Relaxed structures from a DFT study of Ti on Si's site next to interstitial O in SiC (P63mc); 4H polytype

They can include metastable forms, forms that only their symmetry keeps from distorting, and reference structures, such as a clean host or a free molecule. Many lattices were held, and may come from another functional. Learned potentials proposed many of the starting structures, and made any amorphous part.

A supercell with the defect (48 C, 1 O, 47 Si and 1 Ti atoms), relaxed in r2SCAN:
97
Lattice="9.2337 5.3311 0 -9.2337 5.3311 0 0 5.3311 10.0772" pbc="T T T"
Si 1.542 2.668 0
Si 0.005 5.348 -0.001
Ti 6.105 5.3 0.015
Si -1.502 2.773 0.126
Si 0.116 10.643 0.131
C 1.544 2.665 1.892
C -6.151 5.331 1.886
C -3.073 5.335 1.885
C 0.009 5.342 1.89
C 3.08 5.329 1.884
C -4.622 8 1.882
C -1.532 8.011 1.883
C 1.551 8.002 1.89
C 4.626 7.986 1.879
C -1.52 2.712 1.983
C 6.158 5.335 2.042
C 0.058 10.654 1.986
Si -4.621 4.433 2.49
Si 1.547 4.442 2.512
Si 4.612 4.441 2.545
Si -1.527 4.473 2.547
Si -6.151 7.105 2.52
Si -3.078 7.121 2.499
Si 0.011 7.119 2.508
Si 3.085 7.101 2.515
Si -1.524 9.787 2.546
Si 0.02 1.786 2.561
Si 6.168 7.117 2.554
Si 1.573 9.762 2.565
C 1.547 4.431 4.4
C -1.538 4.458 4.417
C -6.156 7.102 4.416
C -3.083 7.114 4.385
C 0.006 7.111 4.399
C 3.074 7.096 4.41
C 6.155 7.123 4.444
C -4.63 9.768 4.434
C -1.529 9.78 4.43
C 1.547 9.761 4.443
C 4.583 9.751 4.362
C 0.007 12.439 4.442
Si -3.129 5.311 4.939
Si 0.022 5.327 4.994
Si 3.073 5.326 5.044
Si -7.691 7.994 5.049
Si -4.619 7.997 5.035
Si -1.537 8.014 4.993
Si 1.542 7.989 5.046
Si 4.604 7.992 5.033
Si 7.699 8.007 5.045
Si -3.08 10.665 5.04
Si 3.074 10.655 5.035
Si 0.006 10.659 5.055
C 6.067 10.615 6.769
C 0.01 5.329 6.877
C -4.616 7.997 6.919
C -1.54 7.998 6.88
C 1.53 7.988 6.935
C 4.592 7.982 6.914
C -6.17 10.657 6.929
C -3.08 10.655 6.933
C -0.007 10.655 6.937
C 3.057 10.655 6.915
C -1.534 13.33 6.927
C 1.535 13.332 6.935
Si -1.597 6.183 7.17
Si 6.135 8.863 7.517
Si 4.588 11.549 7.52
Si 1.529 6.22 7.564
Si -6.157 8.885 7.56
Si -3.075 8.872 7.556
Si -0.006 8.877 7.563
Si 3.068 8.883 7.555
Si -4.627 11.541 7.555
Si -1.542 11.551 7.561
Si 1.528 11.552 7.56
Si -0.007 14.23 7.56
O -1.981 5.949 8.724
C 6.141 8.751 9.391
C 3.072 8.887 9.448
C 4.496 11.606 9.39
C 1.569 6.222 9.459
C -6.157 8.9 9.454
C -3.059 8.872 9.458
C 0.015 8.915 9.461
C -4.621 11.528 9.451
C -1.529 11.544 9.455
C 1.52 11.567 9.455
C -0.001 14.246 9.461
C -1.369 6.316 9.931
Si -4.623 7.999 10.065
Si -6.145 10.661 10.075
Si -3.071 10.663 10.07
Si 3.05 10.669 10.068
Si -4.631 13.301 10.065
Si -1.536 13.322 10.065
Si 1.545 13.338 10.075

A supercell with the defect (48 C, 1 O, 47 Si and 1 Ti atoms), relaxed in HSE06:
97
Lattice="9.2337 5.3311 0 -9.2337 5.3311 0 0 5.3311 10.0772" pbc="T T T"
Si 1.542 2.668 0
Ti 6.11 5.303 0.013
Si -1.502 2.773 0.127
Si 0.117 10.643 0.132
C 1.544 2.665 1.892
C -6.152 5.331 1.886
C -3.073 5.335 1.885
C 0.009 5.342 1.891
C 3.08 5.329 1.885
C -4.622 8 1.882
C -1.532 8.01 1.883
C 1.551 8.002 1.89
C 4.626 7.987 1.879
C -1.52 2.712 1.984
C 6.157 5.334 2.037
C 0.057 10.654 1.987
Si -4.622 4.433 2.49
Si 1.547 4.442 2.512
Si 4.611 4.44 2.546
Si -1.527 4.474 2.548
Si -6.151 7.105 2.521
Si -3.078 7.121 2.499
Si 0.01 7.119 2.509
Si 3.085 7.101 2.515
Si -1.524 9.787 2.545
Si 0.02 1.786 2.561
Si 6.168 7.117 2.554
Si 1.573 9.762 2.566
C 1.548 4.43 4.4
C -1.538 4.458 4.418
C -6.156 7.102 4.417
C -3.083 7.113 4.386
C 0.006 7.111 4.399
C 3.074 7.096 4.41
C 6.155 7.123 4.444
C -4.63 9.768 4.434
C -1.529 9.78 4.429
C 1.547 9.76 4.443
C 4.583 9.751 4.362
C 0.007 12.439 4.442
Si -3.13 5.311 4.939
Si 0.022 5.327 4.994
Si 3.073 5.325 5.044
Si -7.691 7.994 5.049
Si -4.619 7.997 5.035
Si -1.537 8.014 4.993
Si 1.542 7.989 5.047
Si 4.604 7.992 5.033
Si 7.698 8.007 5.045
Si -3.08 10.665 5.039
Si 3.074 10.655 5.035
Si 0.006 10.659 5.054
C 6.067 10.616 6.77
C 0.011 5.328 6.876
C -4.616 7.997 6.92
C -1.54 7.999 6.88
C 1.53 7.988 6.935
C 4.592 7.982 6.914
C -6.17 10.657 6.929
C -3.081 10.655 6.933
C -0.008 10.656 6.937
C 3.057 10.655 6.916
C -1.534 13.33 6.927
C 1.535 13.332 6.936
Si -1.597 6.182 7.169
Si 6.136 8.863 7.517
Si 4.588 11.549 7.52
Si 1.529 6.22 7.564
Si -6.157 8.885 7.56
Si -3.075 8.873 7.556
Si -0.006 8.877 7.562
Si 3.068 8.883 7.556
Si -4.627 11.542 7.555
Si -1.543 11.551 7.561
Si 1.528 11.552 7.56
Si -0.007 14.23 7.56
O -1.977 5.952 8.727
C 6.141 8.755 9.393
C 3.072 8.887 9.449
C 4.499 11.604 9.392
C 1.568 6.222 9.459
C -6.157 8.9 9.453
C -3.059 8.873 9.459
C 0.014 8.915 9.461
C -4.621 11.529 9.451
C -1.529 11.543 9.455
C 1.52 11.567 9.455
C 0 14.245 9.462
C -1.374 6.314 9.927
Si -4.624 8 10.065
Si -6.145 10.661 10.075
Si -3.071 10.663 10.07
Si 0.005 10.679 10.076
Si 3.05 10.669 10.067
Si -4.631 13.301 10.065
Si -1.535 13.321 10.065
Si 1.545 13.338 10.075

A supercell with the defect (48 C, 1 O, 47 Si and 1 Ti atoms), relaxed in PBEsol:
97
Lattice="9.2337 5.3311 0 -9.2337 5.3311 0 0 5.3311 10.0772" pbc="T T T"
Si 1.541 2.667 0
Si 0.005 5.348 0
Ti 6.097 5.295 0.016
Si -1.504 2.775 0.125
Si 0.118 10.641 0.131
C 1.543 2.665 1.891
C -6.152 5.332 1.885
C -3.073 5.336 1.885
C 0.009 5.342 1.891
C 3.08 5.329 1.885
C -4.623 8 1.882
C -1.531 8.011 1.883
C 1.552 8.003 1.89
C 4.627 7.986 1.878
C -1.52 2.712 1.985
C 6.158 5.335 2.035
C 0.058 10.654 1.989
Si -4.621 4.433 2.488
Si 1.546 4.442 2.512
Si 4.61 4.44 2.543
Si -1.526 4.476 2.548
Si -6.151 7.105 2.521
Si -3.078 7.122 2.497
Si 0.011 7.119 2.509
Si 3.085 7.101 2.515
Si -1.522 9.787 2.542
Si 0.02 1.786 2.56
Si 6.169 7.118 2.551
Si 1.575 9.761 2.567
C 1.549 4.429 4.4
C -1.537 4.459 4.42
C -6.156 7.102 4.417
C -3.082 7.114 4.385
C 0.007 7.112 4.4
C 3.074 7.095 4.41
C 6.155 7.124 4.443
C 4.581 9.75 4.359
C -4.629 9.769 4.433
C -1.528 9.781 4.429
C 1.548 9.76 4.445
C 0.007 12.439 4.443
Si -3.131 5.311 4.934
Si 0.023 5.328 4.995
Si 3.073 5.326 5.044
Si -7.69 7.994 5.05
Si -4.618 7.997 5.036
Si -1.536 8.014 4.993
Si 1.543 7.989 5.048
Si 4.604 7.992 5.033
Si 7.699 8.008 5.045
Si -3.08 10.666 5.038
Si 3.075 10.655 5.036
Si 0.007 10.659 5.055
C 6.063 10.614 6.768
C 0.014 5.328 6.879
C -4.615 7.997 6.92
C -1.539 8.001 6.883
C 1.53 7.989 6.936
C 4.592 7.982 6.915
C -6.17 10.657 6.929
C -3.08 10.656 6.932
C -0.008 10.656 6.938
C 3.058 10.655 6.917
C -1.534 13.331 6.928
C 1.535 13.331 6.936
Si -1.597 6.182 7.159
Si 6.135 8.865 7.517
Si 4.59 11.548 7.521
Si 1.53 6.22 7.566
Si -6.157 8.884 7.561
Si -3.075 8.874 7.556
Si -0.006 8.878 7.563
Si 3.068 8.883 7.556
Si -4.627 11.542 7.555
Si -1.543 11.552 7.561
Si 1.528 11.552 7.561
Si -0.006 14.23 7.561
O -1.991 5.94 8.728
C 6.14 8.752 9.392
C 3.071 8.887 9.449
C 4.498 11.604 9.392
C 1.569 6.222 9.458
C -6.156 8.899 9.454
C -3.059 8.874 9.457
C 0.015 8.916 9.461
C -4.621 11.528 9.451
C -1.529 11.545 9.455
C 1.521 11.568 9.455
C 0.001 14.245 9.461
C -1.377 6.312 9.928
Si -4.621 7.999 10.065
Si -6.145 10.661 10.075
Si -3.071 10.664 10.07
Si 3.05 10.667 10.069
Si -4.634 13.302 10.067
Si -1.534 13.324 10.065
Si 1.546 13.338 10.075

A supercell with the defect (48 C, 1 O, 47 Si and 1 Ti atoms), relaxed in RPBE:
97
Lattice="9.2337 5.3311 0 -9.2337 5.3311 0 0 5.3311 10.0772" pbc="T T T"
Ti 6.096 5.295 0.023
Si -1.504 2.777 0.128
Si 0.12 10.64 0.134
C 1.543 2.665 1.891
C -6.152 5.332 1.885
C -3.073 5.336 1.885
C 0.009 5.343 1.89
C 3.081 5.329 1.884
C -4.622 8 1.882
C -1.531 8.011 1.882
C 1.553 8.002 1.89
C 4.628 7.986 1.878
C -1.52 2.713 1.988
C 6.158 5.335 2.047
C 0.059 10.653 1.991
Si -4.621 4.433 2.488
Si 1.547 4.442 2.511
Si 4.609 4.439 2.547
Si -1.526 4.477 2.548
Si -6.151 7.105 2.521
Si -3.078 7.122 2.497
Si 0.011 7.12 2.508
Si 3.086 7.101 2.515
Si -1.522 9.787 2.545
Si 0.02 1.786 2.562
Si 6.168 7.119 2.555
Si 1.576 9.761 2.567
C 1.549 4.429 4.398
C -1.537 4.46 4.419
C -6.156 7.102 4.416
C -3.082 7.115 4.384
C 0.007 7.112 4.399
C 3.074 7.095 4.409
C 6.155 7.125 4.445
C 4.581 9.75 4.359
C -4.63 9.768 4.435
C -1.528 9.782 4.43
C 1.548 9.76 4.445
C 0.007 12.439 4.443
Si -3.13 5.311 4.934
Si 0.024 5.327 4.993
Si 3.073 5.326 5.044
Si -7.69 7.994 5.049
Si -4.618 7.996 5.036
Si -1.536 8.014 4.992
Si 1.543 7.988 5.047
Si 4.603 7.992 5.033
Si 7.699 8.008 5.045
Si -3.08 10.666 5.038
Si 3.075 10.655 5.035
Si 0.007 10.659 5.055
C 6.062 10.613 6.767
C 0.016 5.327 6.876
C -4.615 7.997 6.92
C -1.539 8.002 6.88
C 1.53 7.988 6.936
C 4.591 7.982 6.914
C -6.17 10.657 6.929
C -3.08 10.656 6.932
C -0.008 10.656 6.938
C 3.057 10.655 6.916
C -1.533 13.331 6.928
C 1.535 13.332 6.936
Si -1.595 6.183 7.154
Si 6.135 8.864 7.517
Si 4.588 11.548 7.52
Si 1.53 6.22 7.565
Si -6.157 8.884 7.561
Si -3.075 8.874 7.556
Si -0.006 8.878 7.563
Si 3.068 8.883 7.556
Si -4.627 11.542 7.555
Si -1.543 11.552 7.561
Si 1.528 11.552 7.56
Si -0.006 14.23 7.56
O -1.984 5.944 8.725
C 6.14 8.747 9.39
C 3.071 8.887 9.448
C 4.493 11.607 9.39
C 1.568 6.222 9.457
C -6.157 8.9 9.453
C -3.059 8.873 9.457
C 0.014 8.915 9.46
C -4.622 11.527 9.45
C -1.529 11.543 9.454
C 1.519 11.568 9.455
C 0 14.246 9.46
C -1.372 6.314 9.937
Si -4.622 8 10.064
Si 1.541 7.998 10.076
Si -6.146 10.661 10.074
Si -3.071 10.663 10.069
Si 0.004 10.679 10.076
Si 3.048 10.668 10.068
Si -4.634 13.3 10.065
Si -1.534 13.322 10.064
Si 1.545 13.338 10.074
